Relaxed structures: Immm Nb3B4(001) on I-42d AgAlTe2(101)

4 cells of Nb3B4(001) on 1 of AgAlTe2(101), with [100] along [010]; the film is strained by +3.1% and +0.9% in the plane and −0.8% along its normal. The learned potential PET-MAD placed the film on the substrate, for up to three pairs of terminations. DFT then relaxed up to 6 Å on each side of the interface, with the rest of the substrate held and the rest of the film rigid, and the same atoms of each slab alone.

The interface (8 Ag, 8 Al, 32 B, 24 Nb and 16 Te atoms), relaxed in r2SCAN+rVV10:
88
Lattice="6.3378 0 0 3.1689 6.7986 0 0 0 48" pbc="T T F"
Te 4.115 3.923 6.616
Ag 6.101 2.425 7.434
Ag 5.958 5.281 8.087
Te 1.749 1.103 8.546
Al 3.259 3.264 8.964
Te 8.097 5.293 9.786
Al 6.354 0.611 10.465
Te 4.763 2.606 11.036
Ag 6.338 4.735 11.868
Te 1.456 0.005 12.569
Ag 3.169 2.074 13.27
Te 7.922 4.203 14.084
Al 3.169 6.212 14.672
Te 4.882 1.482 15.372
Al 6.338 3.551 16.073
Te 4.753 5.56 16.66
Ag 3.169 0.89 17.475
Te 1.456 2.959 18.176
Ag 3.169 5.028 18.877
Te 4.753 0.359 19.692
Al 6.338 2.368 20.279
Te 4.882 4.436 20.98
Al 6.338 6.505 21.68
Te 1.584 1.716 22.268
Ag 3.103 3.901 23.058
Te 7.746 5.982 23.794
Ag 6.423 1.221 24.529
Te 4.67 3.197 25.298
Al 6.055 5.336 25.729
Te 1.777 0.658 26.829
Te 8.073 5.174 27.509
Al 4.949 2.223 27.835
Nb 0.17 0.337 29.288
Nb 3.39 0.348 29.309
Nb 3.344 3.758 29.458
Nb 6.547 3.76 29.452
B 1.773 2.054 30.142
B 4.946 5.425 30.148
B 4.946 2.045 30.172
B 8.12 5.505 30.273
B 3.361 2.034 31.046
B 6.529 2.024 31.046
B 3.374 5.472 31.065
B 6.526 5.479 31.065
Nb 1.779 0.35 31.945
Nb 4.951 0.37 31.993
Nb 4.951 3.737 31.99
Nb 1.78 3.757 31.988
B 3.364 2.048 32.874
B 6.533 2.048 32.875
B 3.369 5.464 32.881
B 6.53 5.463 32.881
B 1.78 2.047 33.832
B 4.949 2.055 33.838
B 4.949 5.461 33.836
B 8.119 5.459 33.835
Nb 0.197 0.356 34.557
Nb 3.365 0.356 34.557
Nb 3.365 3.755 34.557
Nb 6.534 3.755 34.557
Nb 1.781 2.056 36.386
Nb 4.95 2.056 36.386
Nb 4.95 5.455 36.386
Nb 8.119 5.455 36.386
B 0.195 0.356 37.095
B 3.364 0.356 37.095
B 3.364 3.755 37.095
B 6.533 3.755 37.095
B 1.778 0.355 38.047
B 4.947 0.355 38.047
B 1.778 3.754 38.047
B 4.947 3.754 38.047
Nb 3.363 2.054 38.95
Nb 6.532 2.054 38.95
Nb 3.363 5.453 38.95
Nb 6.532 5.453 38.95
B 1.779 0.354 39.833
B 4.948 0.354 39.833
B 1.779 3.753 39.833
B 4.948 3.753 39.833
B 0.195 0.352 40.767
B 3.364 0.352 40.767
B 3.364 3.751 40.767
B 6.533 3.751 40.767
Nb 1.78 2.055 41.447
Nb 4.949 2.055 41.447
Nb 4.949 5.454 41.447
Nb 8.118 5.454 41.447

The strained slab of Immm Nb3B4(001) alone (32 B and 24 Nb atoms), relaxed in r2SCAN+rVV10:
56
Lattice="6.3378 0 0 3.1689 6.7986 0 0 0 25.6" pbc="T T F"
Nb 0.184 0.361 6.812
Nb 3.353 0.361 6.812
Nb 3.353 3.761 6.812
Nb 6.522 3.761 6.812
B 1.769 2.061 7.468
B 4.938 2.061 7.468
B 4.938 5.46 7.469
B 8.106 5.46 7.469
B 3.353 2.061 8.384
B 6.522 2.061 8.384
B 3.353 5.46 8.384
B 6.522 5.46 8.384
Nb 1.768 0.361 9.311
Nb 4.937 0.361 9.311
Nb 1.768 3.76 9.311
Nb 4.937 3.76 9.311
B 3.353 2.061 10.212
B 6.522 2.061 10.212
B 3.353 5.46 10.212
B 6.522 5.46 10.212
B 1.769 2.061 11.166
B 4.938 2.061 11.166
B 4.938 5.46 11.166
B 8.106 5.46 11.166
Nb 0.184 0.361 11.885
Nb 3.353 0.361 11.885
Nb 3.353 3.76 11.885
Nb 6.522 3.76 11.885
Nb 1.768 2.061 13.715
Nb 4.937 2.061 13.715
Nb 4.937 5.46 13.715
Nb 8.106 5.46 13.715
B 0.183 0.361 14.423
B 3.352 0.361 14.423
B 3.352 3.76 14.423
B 6.521 3.76 14.423
B 1.766 0.359 15.375
B 4.935 0.359 15.375
B 1.766 3.759 15.375
B 4.935 3.759 15.375
Nb 3.351 2.059 16.278
Nb 6.52 2.059 16.278
Nb 3.351 5.458 16.278
Nb 6.52 5.458 16.278
B 1.767 0.359 17.162
B 4.936 0.359 17.162
B 1.767 3.758 17.162
B 4.936 3.758 17.162
B 0.183 0.357 18.095
B 3.352 0.357 18.095
B 3.352 3.756 18.095
B 6.521 3.756 18.095
Nb 1.767 2.06 18.775
Nb 4.936 2.06 18.775
Nb 4.936 5.459 18.775
Nb 8.105 5.459 18.775

The interface (8 Ag, 8 Al, 32 B, 24 Nb and 16 Te atoms), relaxed in r2SCAN+rVV10:
88
Lattice="6.3378 0 0 3.1689 6.7986 0 0 0 48" pbc="T T F"
Te 1.656 1.178 6.665
Te 7.972 5.383 7.623
Al 2.753 3.091 7.917
Al 6.342 0.51 8.542
Te 4.884 2.64 9.271
Ag 6.484 4.862 9.92
Te 4.602 6.777 10.692
Ag 3.149 2.061 11.37
Te 7.922 4.203 12.213
Al 3.169 6.212 12.8
Te 4.882 1.482 13.501
Al 6.338 3.551 14.202
Te 4.753 5.56 14.789
Ag 3.169 0.89 15.604
Te 1.456 2.959 16.305
Ag 3.169 5.028 17.006
Te 4.753 0.359 17.82
Al 6.338 2.368 18.408
Te 4.882 4.436 19.108
Al 6.338 6.505 19.809
Te 1.584 1.716 20.396
Ag 3.169 3.845 21.211
Te 7.794 5.913 21.912
Ag 6.338 1.184 22.613
Te 4.816 3.354 23.302
Al 6.376 5.328 24.061
Te 1.69 0.537 24.828
Al 3.262 2.592 25.268
Te 8.034 4.586 26.057
Te 5.09 2.57 27.088
Ag 6.008 6.314 27.477
Ag 3.122 6.433 27.488
Nb 4.582 4.464 29.331
Nb 7.71 4.536 29.309
Nb 1.419 1.148 29.382
Nb 4.514 1.169 29.4
B 6.161 2.837 30.112
B 2.962 2.855 30.08
B 2.968 6.204 30.101
B 6.136 6.217 30.124
B 4.557 2.832 31.002
B 1.393 2.854 30.983
B 4.55 6.234 30.97
B 7.724 6.204 30.976
Nb 2.97 1.124 31.922
Nb 6.135 1.111 31.905
Nb 2.974 4.539 31.906
Nb 6.138 4.54 31.907
B 1.39 2.835 32.809
B 4.556 2.83 32.811
B 4.555 6.225 32.81
B 7.726 6.221 32.813
B 2.973 2.832 33.765
B 6.143 2.829 33.762
B 2.973 6.224 33.768
B 6.141 6.224 33.768
Nb 1.388 1.128 34.485
Nb 4.557 1.128 34.485
Nb 4.557 4.528 34.485
Nb 7.726 4.528 34.485
Nb 2.972 2.828 36.315
Nb 6.141 2.828 36.315
Nb 2.972 6.227 36.315
Nb 6.141 6.227 36.315
B 1.387 1.128 37.023
B 4.556 1.128 37.023
B 4.556 4.528 37.023
B 7.725 4.528 37.023
B 2.97 1.127 37.975
B 6.139 1.127 37.975
B 2.97 4.526 37.975
B 6.139 4.526 37.975
Nb 1.386 2.826 38.878
Nb 4.555 2.826 38.878
Nb 4.555 6.226 38.878
Nb 7.724 6.226 38.878
B 2.971 1.126 39.761
B 6.14 1.126 39.761
B 2.971 4.526 39.761
B 6.14 4.526 39.761
B 1.387 1.125 40.695
B 4.556 1.125 40.695
B 4.556 4.524 40.695
B 7.725 4.524 40.695
Nb 2.971 2.827 41.375
Nb 6.14 2.827 41.375
Nb 2.971 6.226 41.375
Nb 6.14 6.226 41.375
